Relaxed point defects in CuGa2PO6 (C2)

Each is one defect in a periodic cell, named by the atoms that it adds and removes. Nearby atoms may have rearranged, and its site needn't be the most stable one. Unless it was free, the lattice is the bulk crystal's, which may come from another functional.

One Cu vacancy (Cu7Ga16O48P8, charge -1), loosely relaxed in r2SCAN:
79
Lattice="0 10.6676 0 0.0629 0 -11.4012 -8.9734 5.3338 -5.728" pbc="T T T"
Ga -6.475 12.06 -15.311
Ga -6.655 6.638 -15.233
O -6.238 8.336 -14.634
O -6.265 13.723 -14.589
Cu -4.48 3.099 -14.239
O -7.13 11.009 -13.96
O -7.351 5.75 -13.863
Ga -6.984 14.795 -13.265
Ga -6.826 9.352 -13.24
O -3.938 5.987 -12.553
O -3.926 11.305 -12.565
O -8.494 13.971 -12.573
O -8.412 8.708 -12.536
O -1.106 1.567 -11.914
O -5.623 4.213 -11.933
O -1.06 6.856 -11.887
O -5.548 9.504 -11.891
P -4.471 5.081 -11.426
P -8.922 7.783 -11.42
P -4.409 10.413 -11.406
O -3.33 4.174 -10.944
O -7.77 6.903 -10.922
O -3.257 9.544 -10.901
O -7.817 12.194 -10.946
O -0.469 3.367 -10.292
O -4.953 5.97 -10.264
O -0.389 8.632 -10.258
O -4.943 11.316 -10.277
Ga -2.054 4.018 -9.592
Ga -6.503 6.718 -9.596
Ga -1.899 9.456 -9.569
Ga -6.519 12.033 -9.632
O -1.532 11.08 -8.973
O -1.753 5.676 -8.876
O -6.2 8.371 -8.894
O -6.214 13.684 -8.911
Cu 0.046 5.71 -8.555
Cu -4.404 8.433 -8.59
Cu -4.432 3.007 -8.508
O -2.641 3 -8.197
O -7.174 5.695 -8.236
O -2.619 8.384 -8.244
O -7.172 11.026 -8.249
Ga -2.224 11.966 -7.601
Ga -2.406 6.721 -7.521
Ga -6.878 9.375 -7.523
Ga -6.882 14.7 -7.542
O -8.468 8.672 -6.893
O -3.862 11.341 -6.879
O -8.461 13.976 -6.904
O -3.999 6.056 -6.823
O -1.073 1.545 -6.172
O -5.62 4.213 -6.204
O -5.585 9.597 -6.222
O -1.152 6.851 -6.149
P -4.514 5.147 -5.688
P 0.001 7.755 -5.694
P -4.428 10.483 -5.742
P -8.946 13.089 -5.738
O -7.865 6.885 -5.265
O -7.788 12.188 -5.285
O -3.357 4.26 -5.211
O -3.322 9.55 -5.228
O -4.944 11.389 -4.606
O -0.482 3.327 -4.535
O -5.08 6.001 -4.549
O -0.485 8.638 -4.527
Ga -2.069 4.041 -3.906
Ga -2.063 9.366 -3.889
O -1.775 5.692 -3.181
O -1.771 11.029 -3.195
Cu 0.014 0.403 -2.85
Cu 0.013 5.726 -2.853
Cu -4.511 8.34 -2.92
O -2.747 3.036 -2.536
O -2.729 8.351 -2.518
Ga -2.423 6.701 -1.799
Ga -2.441 12.05 -1.834
P -0.021 2.451 -0.013

One Ga vacancy (Cu8Ga15O48P8, charge -3), loosely relaxed in r2SCAN:
79
Lattice="0 10.6676 0 0.0629 0 -11.4012 -8.9734 5.3338 -5.728" pbc="T T T"
Ga -6.63 12.036 -15.225
Cu -7.742 6.375 -15.007
O -6.597 8.246 -14.954
O -6.537 13.774 -14.609
Cu -8.836 10.959 -14.049
O -7.028 10.944 -13.809
Ga -6.652 9.135 -13.397
O -7.325 5.949 -13.289
Ga -7.04 4.24 -13.21
O -4.109 11.426 -12.566
O -4.066 6.08 -12.483
O -8.486 13.91 -12.476
O -8.2 8.668 -12.389
O -1.5 2.191 -12.041
O -5.54 4.086 -11.952
O -1.17 7.031 -12.013
O -5.446 9.4 -11.925
P -0.109 2.558 -11.491
P -4.515 5.075 -11.414
P 0.042 7.753 -11.412
P -4.45 10.439 -11.433
P -8.858 7.806 -11.327
O -3.272 4.302 -10.953
O -3.161 9.75 -10.958
O -7.943 12.147 -10.786
O -7.922 6.771 -10.7
O -0.391 3.603 -10.384
O -0.43 8.658 -10.281
O -5.049 11.246 -10.26
O -5.06 5.868 -10.211
Ga -1.985 4.108 -9.638
Ga -1.886 9.53 -9.57
Ga -6.572 12.023 -9.554
Ga -6.558 6.66 -9.497
O -6.186 8.35 -8.915
O -6.227 13.689 -8.878
O -1.641 5.675 -8.752
O -1.39 11.043 -8.808
Cu -4.381 8.409 -8.679
Cu -4.42 2.993 -8.633
O -2.622 2.952 -8.39
Cu -8.936 10.903 -8.361
O -2.606 8.386 -8.302
Cu -8.943 5.596 -8.201
O -7.118 5.681 -8.063
O -7.123 11.026 -8.127
Ga -2.168 1.372 -7.566
Ga -2.388 6.762 -7.488
Ga -6.778 9.344 -7.492
Ga -6.717 4.026 -7.409
O -4.016 6.136 -6.873
O -8.37 8.633 -6.941
O -3.874 11.502 -6.909
O -8.306 13.929 -6.827
O -5.373 9.549 -6.316
O -1.128 1.728 -6.094
O -5.404 4.173 -6.135
O -1.259 6.931 -6.017
P -4.409 10.614 -5.773
P -4.259 5.133 -5.7
O -2.958 4.271 -5.628
P -0.048 7.774 -5.581
O -8.399 6.676 -5.37
O -3.198 9.88 -5.196
O -7.99 12.057 -5.198
O -5.131 11.464 -4.724
O -0.352 3.403 -4.448
O -4.529 5.782 -4.388
O -0.512 8.695 -4.431
Ga -2.055 3.981 -4.055
Ga -2.153 9.301 -3.805
Cu -4.887 7.906 -3.401
Cu -4.772 3.14 -3.168
O -2.998 2.715 -3.134
O -1.754 5.353 -2.89
O -3.058 8.025 -2.902
O -1.758 10.703 -2.712
Ga -2.568 6.621 -1.877
Ga -2.626 12.094 -1.908

One Ga vacancy (Cu8Ga15O48P8, charge -2, atomic moments summing to 1 μB), loosely relaxed in r2SCAN:
79
Lattice="0 10.6676 0 0.0629 0 -11.4012 -8.9734 5.3338 -5.728" pbc="T T T"
O -8.303 6.747 -16.728
Ga -6.605 12.039 -15.261
Cu -7.769 6.526 -14.952
O -6.651 8.117 -14.862
O -6.535 13.757 -14.584
Cu -8.823 10.95 -14.081
O -7.003 10.874 -13.898
O -7.322 5.902 -13.338
Ga -6.672 9.121 -13.345
Ga -7.012 14.858 -13.156
O -4.108 11.422 -12.587
O -4.077 6.068 -12.492
O -8.228 8.651 -12.399
O -8.502 13.962 -12.435
O -1.494 2.153 -12.017
O -1.183 7.069 -11.986
O -5.387 9.353 -11.982
O -5.551 4.096 -11.907
P -0.123 2.594 -11.492
P -4.436 10.431 -11.458
P -4.507 5.086 -11.394
P -8.867 7.789 -11.315
O -3.142 9.772 -10.956
O -3.265 4.309 -10.944
O -7.94 12.151 -10.809
O -7.893 6.773 -10.721
O -0.405 3.632 -10.382
O -0.382 8.713 -10.291
O -5.087 11.208 -10.299
O -5.042 5.89 -10.197
Ga -1.998 4.125 -9.612
Ga -1.859 9.551 -9.583
Ga -6.574 12.03 -9.57
Ga -6.55 6.67 -9.487
O -6.186 8.366 -8.922
O -6.202 13.693 -8.9
O -1.272 11.051 -8.818
O -1.639 5.69 -8.734
Cu -4.38 8.438 -8.686
Cu -4.402 2.969 -8.63
O -2.604 2.925 -8.386
Cu -8.939 10.951 -8.366
O -2.601 8.426 -8.318
Cu -8.947 5.581 -8.242
O -7.128 5.684 -8.068
O -7.126 11.053 -8.13
Ga -2.135 1.344 -7.579
Ga -2.394 6.8 -7.495
Ga -6.798 9.363 -7.513
Ga -6.707 4.026 -7.435
O -8.394 8.649 -6.952
O -3.831 11.419 -6.951
O -4.017 6.166 -6.868
O -8.288 13.923 -6.845
O -5.423 9.548 -6.295
O -1.121 1.693 -6.088
O -5.407 4.192 -6.147
O -1.259 6.946 -6.033
P -4.41 10.588 -5.791
P -4.272 5.157 -5.707
O -2.974 4.307 -5.594
P -0.059 7.782 -5.564
O -3.244 9.816 -5.178
O -7.995 12.068 -5.192
O -5.104 11.496 -4.765
O -0.361 3.386 -4.443
O -4.59 5.809 -4.399
O -0.535 8.663 -4.392
Ga -2.052 4 -4.035
Ga -2.183 9.274 -3.785
Cu -4.941 7.675 -3.428
O -2.991 2.743 -3.102
Cu -4.77 3.128 -3.149
O -1.754 5.393 -2.893
O -3.127 8.024 -2.881
O -1.766 10.698 -2.73
Ga -2.615 12.089 -1.913
Ga -2.564 6.641 -1.848
P -0.01 7.776 -0.013

One interstitial O atom (Cu8Ga16O49P8, charge -2), loosely relaxed in r2SCAN:
81
Lattice="0 10.6676 0 0.0629 0 -11.4012 -8.9734 5.3338 -5.728" pbc="T T T"
Ga -6.553 6.618 -15.319
O -6.208 13.306 -14.777
O -6.186 8.167 -14.444
Cu -8.912 11.045 -14.396
Cu -8.912 5.542 -14.261
O -7.108 5.403 -14.082
O -7.152 11.018 -13.95
Ga -6.702 14.406 -13.416
Ga -6.894 9.373 -13.272
O -8.492 8.733 -12.581
O -8.308 13.879 -12.592
O -3.927 6.043 -12.54
O -4.021 11.338 -12.536
O -5.579 4.211 -11.973
O -1.037 7.018 -11.905
O -5.673 9.55 -11.864
O -1.199 1.331 -11.786
P -0.072 2.308 -11.367
P -4.482 5.124 -11.427
P -8.896 7.868 -11.38
P -4.525 10.439 -11.394
P -8.852 13.041 -11.431
O -3.369 9.531 -10.956
O -3.328 4.225 -10.937
O -7.672 7.124 -10.86
O -7.768 12.076 -10.934
O -0.537 8.883 -10.355
O -5.011 5.991 -10.283
O -0.606 3.109 -10.169
O -4.989 11.304 -10.213
Ga -2.072 4.043 -9.592
Ga -2.13 9.418 -9.6
Ga -6.421 6.955 -9.453
Ga -6.581 11.945 -9.489
O -1.733 5.729 -8.97
O -6.248 13.638 -8.858
O -1.737 11.023 -8.821
Cu -8.941 5.871 -8.611
Cu -4.461 3.038 -8.487
O -6.458 8.53 -8.518
Cu -4.638 8.469 -8.35
O -7.152 5.728 -8.303
O -2.785 8.316 -8.31
O -2.668 3.102 -8.132
O -7.234 11.067 -8.054
Ga -2.332 6.728 -7.551
Ga -6.952 14.741 -7.577
Ga -2.258 1.453 -7.46
O -8.712 14.331 -7.069
O -3.896 6 -6.885
O -8.706 8.48 -6.897
Ga -7.044 9.557 -6.916
O -3.831 11.487 -6.779
O -5.121 9.391 -6.398
O -5.628 4.279 -6.27
O -1.103 6.899 -6.168
O -0.984 1.52 -6.114
P -4.48 5.141 -5.752
P -4.194 10.409 -5.733
O -7.664 12.827 -5.493
O -2.919 9.642 -5.352
O -3.373 4.221 -5.216
O -7.906 6.797 -5.23
O -7.425 10.18 -5.233
O -0.535 3.427 -4.561
O -4.994 6.065 -4.638
O -0.306 8.618 -4.536
O -4.82 11.123 -4.529
Ga -6.702 11.595 -4.305
Ga -1.852 9.396 -3.877
Ga -2.126 4.034 -3.848
O -1.76 11.09 -3.194
O -1.804 5.681 -3.14
Cu -4.519 2.767 -3.019
Cu -4.451 8.373 -2.89
Cu -0.02 5.686 -2.743
O -2.661 8.398 -2.573
O -2.778 2.986 -2.501
Ga -2.414 6.757 -1.789
Ga -2.468 11.995 -1.776
P -0.027 8.064 -0.129

One interstitial Cu atom (Cu9Ga16O48P8, charge +1), relaxed in r2SCAN:
81
Lattice="0 10.6676 0 0.0629 0 -11.4012 -8.9734 5.3338 -5.728" pbc="T T T"
Ga -6.632 12.098 -15.39
Ga -6.454 6.709 -15.267
O -6.191 13.71 -14.666
O -6.189 8.372 -14.543
Cu -8.908 5.736 -14.256
Cu -4.403 8.468 -14.241
Cu -8.879 11.099 -14.249
O -7.125 5.703 -13.898
O -7.086 11.063 -13.926
Ga -6.879 9.387 -13.19
Ga -6.834 14.692 -13.247
O -3.95 6.017 -12.605
O -8.415 13.965 -12.625
O -8.458 8.698 -12.543
O -3.781 11.284 -12.476
O -5.492 4.125 -11.968
O -1.131 6.916 -11.896
O -5.574 9.595 -11.867
O -1.029 1.563 -11.729
P -4.404 5.087 -11.464
P -8.899 13.105 -11.445
P -4.408 10.412 -11.317
O -3.21 4.25 -10.991
O -7.828 6.842 -10.979
O -7.736 12.237 -10.954
O -3.311 9.474 -10.837
O -4.963 5.931 -10.307
O -0.345 3.413 -10.218
O -0.418 8.642 -10.237
O -4.892 11.366 -10.226
Ga -6.528 6.669 -9.664
Ga -1.978 4.075 -9.617
Ga -6.495 12.073 -9.587
Ga -1.982 9.333 -9.53
O -6.224 8.334 -8.986
O -1.69 5.719 -8.872
O -1.716 11.02 -8.891
O -6.232 13.725 -8.863
Cu -4.443 3.124 -8.552
Cu -4.446 8.335 -8.577
O -2.652 3.058 -8.253
O -7.254 5.705 -8.288
O -7.182 11.011 -8.271
O -2.67 8.349 -8.155
Ga -6.907 9.332 -7.62
Ga -2.393 12.062 -7.553
Ga -2.369 6.684 -7.471
Ga -6.924 14.75 -7.514
O -8.475 8.665 -6.897
O -3.986 11.337 -6.911
O -8.548 14.08 -6.912
O -3.937 5.97 -6.808
O -5.592 9.47 -6.3
O -1.148 1.562 -6.192
O -1.067 6.849 -6.156
O -5.69 4.286 -6.145
P -4.476 10.385 -5.822
P 0.009 2.434 -5.695
P -4.487 5.103 -5.665
P -8.897 7.828 -5.679
O -7.828 12.24 -5.405
O -3.322 9.546 -5.28
O -3.397 4.128 -5.188
O -7.723 6.956 -5.243
O -5.083 11.264 -4.656
O -0.429 8.697 -4.59
O -0.484 3.29 -4.514
O -4.927 6.008 -4.498
Ga -2.064 4.027 -3.898
Ga -2.021 9.364 -3.946
O -1.778 5.708 -3.251
O -1.86 11.067 -3.245
Cu -0.063 0.427 -2.93
Cu -4.471 2.967 -2.859
Cu 0.009 5.734 -2.901
Cu -4.442 11.045 -2.873
O -2.675 8.374 -2.555
O -2.685 3.049 -2.465
Ga -2.422 6.697 -1.856
Ga -2.223 1.441 -1.745
P -0.04 7.814 -0.054

One interstitial Ga atom (Cu8Ga17O48P8, charge +3), loosely relaxed in r2SCAN:
81
Lattice="0 10.6676 0 0.0629 0 -11.4012 -8.9734 5.3338 -5.728" pbc="T T T"
Ga -7.42 9.831 -16.081
Ga -6.606 6.49 -15.424
Ga -6.372 12.365 -15.276
O -6.518 8.372 -15.023
O -6.389 13.991 -14.544
O -6.994 10.78 -14.366
Cu -4.563 3.309 -14.279
Cu -8.863 5.794 -14.179
Cu -8.846 10.967 -14.228
O -7.082 5.916 -13.761
Ga -6.675 9.197 -13.246
Ga -6.936 4.234 -13.017
O -3.987 5.978 -12.569
O -8.312 8.689 -12.592
O -3.956 11.354 -12.626
O -8.53 14.184 -12.461
O -1.049 6.754 -11.956
O -5.497 9.504 -11.907
O -5.575 4.188 -11.788
P -8.863 7.775 -11.457
P -4.362 10.45 -11.452
P -4.415 5.109 -11.377
P 0.058 7.631 -11.385
P 0.038 2.395 -11.347
O -7.722 12.263 -11.072
O -3.226 4.223 -10.975
O -7.732 6.861 -10.971
O -3.172 9.602 -11.003
O -4.898 11.303 -10.292
O -4.875 5.998 -10.205
O -0.443 8.453 -10.198
O -0.406 3.226 -10.095
Ga -6.47 12.104 -9.72
Ga -2.087 4.01 -9.554
Ga -6.507 6.637 -9.597
Ga -1.978 9.335 -9.604
O -6.25 13.764 -8.99
O -1.663 5.633 -8.852
O -6.275 8.342 -8.927
O -1.647 10.992 -8.91
Cu -4.484 3.054 -8.57
Cu -4.506 8.435 -8.556
Cu -8.903 11.066 -8.615
O -7.116 11.131 -8.29
O -2.71 2.982 -8.2
O -7.196 5.697 -8.188
O -2.721 8.366 -8.235
Ga -2.418 6.695 -7.56
Ga -6.771 9.488 -7.637
Ga -2.339 12.001 -7.542
Ga -6.877 14.681 -7.541
O -4.035 6.05 -6.929
O -3.913 11.274 -6.858
O -8.35 13.856 -6.771
O -0.954 6.779 -6.414
O -1.022 1.553 -6.256
O -8.118 8.922 -6.326
O -5.61 4.186 -6.191
O -5.878 9.966 -5.95
P -4.469 5.124 -5.779
P 0.021 7.756 -5.734
P -4.483 10.642 -5.603
O -3.273 4.294 -5.338
O -8.019 6.618 -5.328
O -7.834 11.973 -5.158
O -3.571 9.544 -5.062
O -0.424 3.321 -4.587
O -5.003 6.006 -4.611
O -0.637 8.418 -4.514
O -4.836 11.682 -4.534
Ga -2.022 4.054 -4.003
Ga -2.131 9.271 -3.858
O -1.72 5.662 -3.195
Cu -4.747 8.331 -3.202
O -1.771 10.927 -3.198
Cu 0.008 0.319 -2.853
O -2.838 3.025 -2.731
O -2.996 8.232 -2.626
Ga -2.517 12.077 -1.994
Ga -2.478 6.651 -1.856
O -1.171 1.909 -0.755

One interstitial Ga atom (Cu8Ga17O48P8, charge +1), relaxed in r2SCAN:
81
Lattice="0 10.6676 0 0.0629 0 -11.4012 -8.9734 5.3338 -5.728" pbc="T T T"
Ga -6.449 12.064 -15.412
Ga -6.508 6.636 -15.254
O -6.117 13.703 -14.679
O -6.284 8.321 -14.583
Cu -4.5 8.371 -14.237
Cu -8.905 5.657 -14.066
O -7.137 11.094 -14.032
O -7.103 5.585 -13.861
Ga -6.786 9.49 -13.262
Ga -6.824 14.538 -13.236
O -4.01 5.963 -12.579
O -8.452 8.999 -12.586
O -3.928 11.362 -12.521
O -8.352 13.672 -12.546
O -1.022 1.37 -11.974
O -5.562 9.566 -11.871
O -5.674 4.198 -11.823
O -1.112 7.003 -11.799
P 0.058 2.291 -11.395
P -4.501 5.092 -11.408
P 0.06 7.902 -11.388
P -8.941 8.172 -11.415
P -4.417 10.463 -11.373
Ga -8.935 15.961 -11.407
O -3.352 4.186 -10.962
O -7.78 7.239 -10.954
O -3.261 9.574 -10.897
O -7.823 11.9 -10.872
O -0.527 3.162 -10.272
O -4.964 6.018 -10.268
O -0.392 8.786 -10.208
O -4.93 11.328 -10.209
Ga -2.041 4.021 -9.667
Ga -6.476 6.833 -9.604
Ga -2.01 9.408 -9.537
Ga -6.535 11.959 -9.528
O -1.747 5.7 -9.029
O -6.334 13.684 -8.947
O -6.165 8.446 -8.849
Cu 0.048 5.748 -8.698
O -1.703 11.041 -8.737
Cu -4.541 3.099 -8.623
Cu -4.381 8.436 -8.472
O -7.219 5.711 -8.362
O -2.757 3.105 -8.25
O -2.587 8.345 -8.158
O -7.18 11.042 -8.085
Ga -2.383 6.62 -7.583
Ga -6.91 14.742 -7.563
Ga -2.434 1.497 -7.49
Ga -6.889 9.366 -7.438
O -3.992 6.001 -6.902
O -8.528 14.132 -6.888
O -8.412 8.534 -6.825
O -3.949 11.356 -6.823
O -5.654 4.241 -6.209
O -1.085 6.555 -6.247
O -1.126 1.9 -6.144
O -5.578 9.534 -6.144
P -4.498 5.132 -5.737
P 0.029 7.441 -5.697
P -4.421 10.426 -5.691
O -3.257 9.516 -5.284
O -7.797 12.343 -5.312
O -3.348 4.237 -5.245
O -7.877 6.715 -5.163
O -4.985 6.028 -4.586
O -0.57 8.338 -4.58
O -0.459 3.67 -4.52
O -4.906 11.292 -4.514
Ga -2.129 4.159 -3.851
Ga -2.098 9.197 -3.877
O -1.816 10.918 -3.265
O -1.789 5.765 -3.078
Cu -0.013 0.322 -3.048
Cu -4.411 3.037 -2.869
Cu -0.001 5.758 -2.686
O -2.627 2.988 -2.53
O -2.794 8.372 -2.422
Ga -2.41 11.965 -1.866
Ga -2.47 6.73 -1.689

One interstitial Ga atom (Cu8Ga17O48P8, charge +2, atomic moments summing to 0.9 μB), loosely relaxed in r2SCAN:
81
Lattice="0 10.6676 0 0.0629 0 -11.4012 -8.9734 5.3338 -5.728" pbc="T T T"
Ga -7.619 9.745 -16.103
Ga -6.524 6.596 -15.338
Ga -6.417 12.307 -15.237
O -6.499 8.466 -14.864
O -6.219 13.97 -14.577
Cu -8.808 10.987 -14.311
Cu -4.425 3.231 -14.23
Cu -8.889 5.809 -14.134
O -7.008 11.125 -13.899
O -7.095 5.881 -13.773
Ga -6.75 9.42 -13.172
Ga -6.88 4.185 -13.106
O -3.939 11.288 -12.653
O -8.37 8.773 -12.566
O -3.96 6.013 -12.541
O -8.452 14.083 -12.54
O -1.038 6.943 -11.903
O -5.485 9.467 -11.861
O -5.586 4.223 -11.803
P -8.922 13.015 -11.539
P -4.411 5.113 -11.382
P -8.885 7.851 -11.432
P -4.366 10.446 -11.441
O -3.245 4.195 -10.996
O -7.741 6.933 -10.99
O -3.183 9.612 -10.954
O -7.729 12.209 -11.028
O -4.895 11.36 -10.325
O -0.556 2.957 -10.205
O -4.863 5.985 -10.192
O -0.416 8.686 -10.2
Ga -6.465 12.11 -9.683
Ga -2.08 3.911 -9.608
Ga -6.492 6.68 -9.646
Ga -1.993 9.394 -9.554
O -1.632 5.56 -8.96
O -6.276 13.774 -8.955
O -6.212 8.355 -8.94
O -1.696 11.02 -8.795
Cu -8.913 11.094 -8.572
Cu -4.509 3.087 -8.544
Cu -4.445 8.398 -8.536
O -7.237 5.737 -8.275
O -7.121 11.1 -8.288
O -2.736 3.017 -8.166
O -2.658 8.31 -8.231
Ga -6.876 9.421 -7.658
Ga -2.372 6.611 -7.639
Ga -2.399 12.042 -7.457
Ga -6.89 14.767 -7.538
O -3.954 6.011 -6.909
O -8.47 14.101 -6.854
O -3.986 11.297 -6.826
O -0.86 6.666 -6.54
O -8.262 8.719 -6.497
O -1.069 1.642 -6.194
O -5.601 4.229 -6.201
O -5.912 9.825 -6.045
P -4.449 5.131 -5.746
P -8.955 13.195 -5.719
P -4.565 10.536 -5.638
O -3.292 4.259 -5.258
O -7.892 6.576 -5.283
O -3.599 9.444 -5.174
O -7.758 12.329 -5.226
O -0.7 8.359 -4.659
O -4.963 6.046 -4.607
O -0.407 3.384 -4.531
O -4.939 11.481 -4.491
Ga -2.168 9.224 -3.97
Ga -2.019 4.071 -3.923
O -1.812 10.909 -3.383
O -1.732 5.689 -3.124
Cu -4.736 8.409 -3.073
Cu -0.02 0.305 -3.037
O -2.699 2.991 -2.609
O -2.956 8.279 -2.616
Ga -2.477 11.952 -2.038
Ga -2.447 6.727 -1.79
O -1.071 1.456 -0.793
P -0.021 2.188 -0.017

One interstitial P atom (Cu8Ga16O48P9, charge +3), loosely relaxed in r2SCAN:
81
Lattice="0 10.6676 0 0.0629 0 -11.4012 -8.9734 5.3338 -5.728" pbc="T T T"
Ga -6.448 6.563 -15.458
O -6.426 8.313 -14.848
P -5.679 9.623 -14.692
Cu -8.518 10.974 -14.619
O -6.285 13.587 -14.509
Cu -8.837 5.696 -14.315
Cu -4.511 2.903 -14.065
O -6.735 10.666 -14.099
O -7.049 5.722 -13.966
Ga -6.856 14.752 -13.196
Cu -4.472 8.667 -13.034
O -4.043 6.24 -12.539
O -8.371 13.922 -12.466
O -8.499 8.933 -12.325
Ga -7.411 10.375 -12.284
O -3.897 11.459 -12.344
O -1.056 6.86 -12.009
O -1.047 1.494 -11.852
O -5.518 4.254 -11.923
O -5.65 9.734 -11.816
P -4.438 5.224 -11.425
P -4.432 10.579 -11.224
O -3.188 4.423 -11.057
O -7.765 11.912 -11.095
O -7.784 6.894 -11.021
O -3.405 9.528 -10.819
O -0.544 8.699 -10.382
O -0.311 3.27 -10.267
O -4.965 6.017 -10.222
O -4.981 11.4 -10.079
Ga -1.921 4.03 -9.758
Ga -6.554 6.772 -9.63
Ga -2.045 9.304 -9.52
Ga -6.605 12.045 -9.472
O -6.352 13.79 -9.07
O -1.399 5.601 -8.97
O -6.231 8.457 -8.968
O -1.643 10.967 -8.922
Cu -4.532 3.151 -8.794
Cu -8.929 5.69 -8.558
O -2.74 3.036 -8.46
Cu -4.465 8.323 -8.527
O -7.137 5.802 -8.18
O -2.677 8.17 -8.225
O -7.226 11.076 -8.085
Ga -2.332 1.443 -7.676
Ga -2.352 6.461 -7.673
Ga -6.925 14.757 -7.631
Ga -6.855 9.365 -7.504
O -3.906 11.243 -7.204
O -3.926 5.615 -6.998
O -8.486 14.034 -6.968
O -8.426 8.603 -6.921
O -1.033 6.644 -6.359
O -1.092 1.662 -6.307
O -5.593 9.665 -6.16
O -5.673 3.922 -6.091
P -4.392 10.603 -5.904
P -0.03 7.611 -5.763
P -8.905 7.705 -5.769
P -4.407 4.892 -5.74
P 0.004 2.472 -5.632
O -7.766 6.757 -5.369
O -3.284 9.771 -5.274
O -3.342 3.96 -5.199
O -7.832 12.337 -5.246
O -4.861 11.749 -4.962
Ga -6.161 13.039 -4.83
O -4.927 5.882 -4.699
O -0.582 8.313 -4.528
O -0.511 3.123 -4.341
Ga -2.152 9.251 -3.907
Ga -2.1 3.88 -3.809
O -1.792 5.578 -3.223
O -1.747 10.819 -3.07
Cu -0.016 5.662 -2.798
O -3.004 8.208 -2.66
O -2.774 2.917 -2.431
Ga -2.455 6.634 -1.904
Ga -2.358 11.946 -1.773
P -0.051 7.827 -0.1

One interstitial P atom (Cu8Ga16O48P9, charge +2, atomic moments summing to 0.9 μB), loosely relaxed in r2SCAN:
81
Lattice="0 10.6676 0 0.0629 0 -11.4012 -8.9734 5.3338 -5.728" pbc="T T T"
Ga -6.424 6.446 -15.417
O -6.554 10.663 -14.952
O -6.433 8.228 -14.882
Cu -8.436 10.841 -14.607
O -6.303 13.591 -14.527
Cu -8.792 5.657 -14.283
Cu -4.518 3.006 -14.17
O -7.009 5.654 -13.89
Cu -4.464 8.876 -13.138
Ga -6.845 14.677 -13.121
O -4.058 6.1 -12.587
Ga -7.644 10.403 -12.413
O -8.371 13.955 -12.368
O -3.943 11.664 -12.294
O -8.457 8.739 -12.231
O -1.177 6.942 -11.987
O -5.678 9.866 -11.996
O -5.472 4.121 -11.879
O -1.08 1.617 -11.816
P -4.424 5.149 -11.421
P -4.524 10.681 -11.285
O -3.151 4.41 -11.001
O -7.91 6.667 -10.925
O -3.455 9.644 -10.898
O -7.912 11.992 -10.862
O -0.532 8.778 -10.415
O -4.988 5.98 -10.26
O -0.272 3.314 -10.198
O -5.101 11.394 -10.088
Ga -1.907 4.045 -9.685
Ga -6.589 6.677 -9.628
Ga -2.073 9.392 -9.627
Ga -6.668 12.085 -9.397
O -6.28 8.406 -9.051
O -1.578 11.016 -8.995
O -6.319 13.806 -8.978
O -1.332 5.58 -8.852
Cu -4.501 3.119 -8.717
Cu -4.492 8.3 -8.696
O -2.706 3.029 -8.405
O -2.695 8.189 -8.401
Cu -8.955 10.961 -8.398
O -7.192 5.794 -8.144
O -7.176 11.049 -7.992
Ga -2.286 1.414 -7.696
Ga -2.29 6.577 -7.65
Ga -6.869 4.116 -7.53
Ga -6.783 9.311 -7.54
O -3.845 11.104 -7.378
O -3.88 5.823 -7.011
O -8.398 13.918 -6.945
O -8.302 8.587 -6.807
O -1.183 1.554 -6.223
O -5.585 4.122 -6.17
O -1.147 6.839 -6.217
O -5.486 9.595 -6.185
P -4.286 10.573 -6.021
P -4.375 5.02 -5.797
P -8.88 7.715 -5.688
P -0.044 2.335 -5.564
P -0.051 7.701 -5.613
O -3.133 9.818 -5.373
O -3.25 4.123 -5.289
O -7.84 6.671 -5.256
O -4.742 11.8 -5.185
O -8.024 12.193 -5.157
O -4.848 5.986 -4.683
Ga -6.322 12.37 -4.45
O -0.579 8.481 -4.413
O -0.552 3.014 -4.278
Ga -2.086 3.947 -3.866
Ga -2.177 9.321 -3.869
P -5.615 9.456 -3.624
O -1.728 5.608 -3.198
O -1.833 10.852 -2.943
Cu -0.025 0.348 -2.723
O -3.046 8.212 -2.684
O -2.798 3.032 -2.464
Ga -2.512 6.638 -1.926
Ga -2.402 12.089 -1.733
P -0.094 7.815 -0.083
